Relaxed crystal structures

Sc2Ti2O7 (C2/m), relaxed in HSE06:
{"group": "C2/m", "cell": {"a": 6.338, "b": 8.908, "c": 5.164, "beta": 100.4}, "sites": [["Sc", "4g", 0, 0.3131, 0], ["Ti", "4i", 0.2534, 0, 0.3931], ["O", "2c", 0, 0, 0.5], ["O", "4i", 0.4318, 0, 0.7299], ["O", "8j", 0.2277, 0.1709, 0.1975]]}

ZrTi2O6 (C2/m), relaxed in HSE06:
{"group": "C2/m", "cell": {"a": 9.8, "b": 3.636, "c": 6.625, "beta": 119.17}, "sites": [["Zr", "2a", 0, 0, 0], ["Ti", "4i", 0.1782, 0, 0.6211], ["O", "4i", 0.0233, 0, 0.7035], ["O", "4i", 0.2758, 0, 0.3972], ["O", "4i", 0.3581, 0, 0.9067]]}
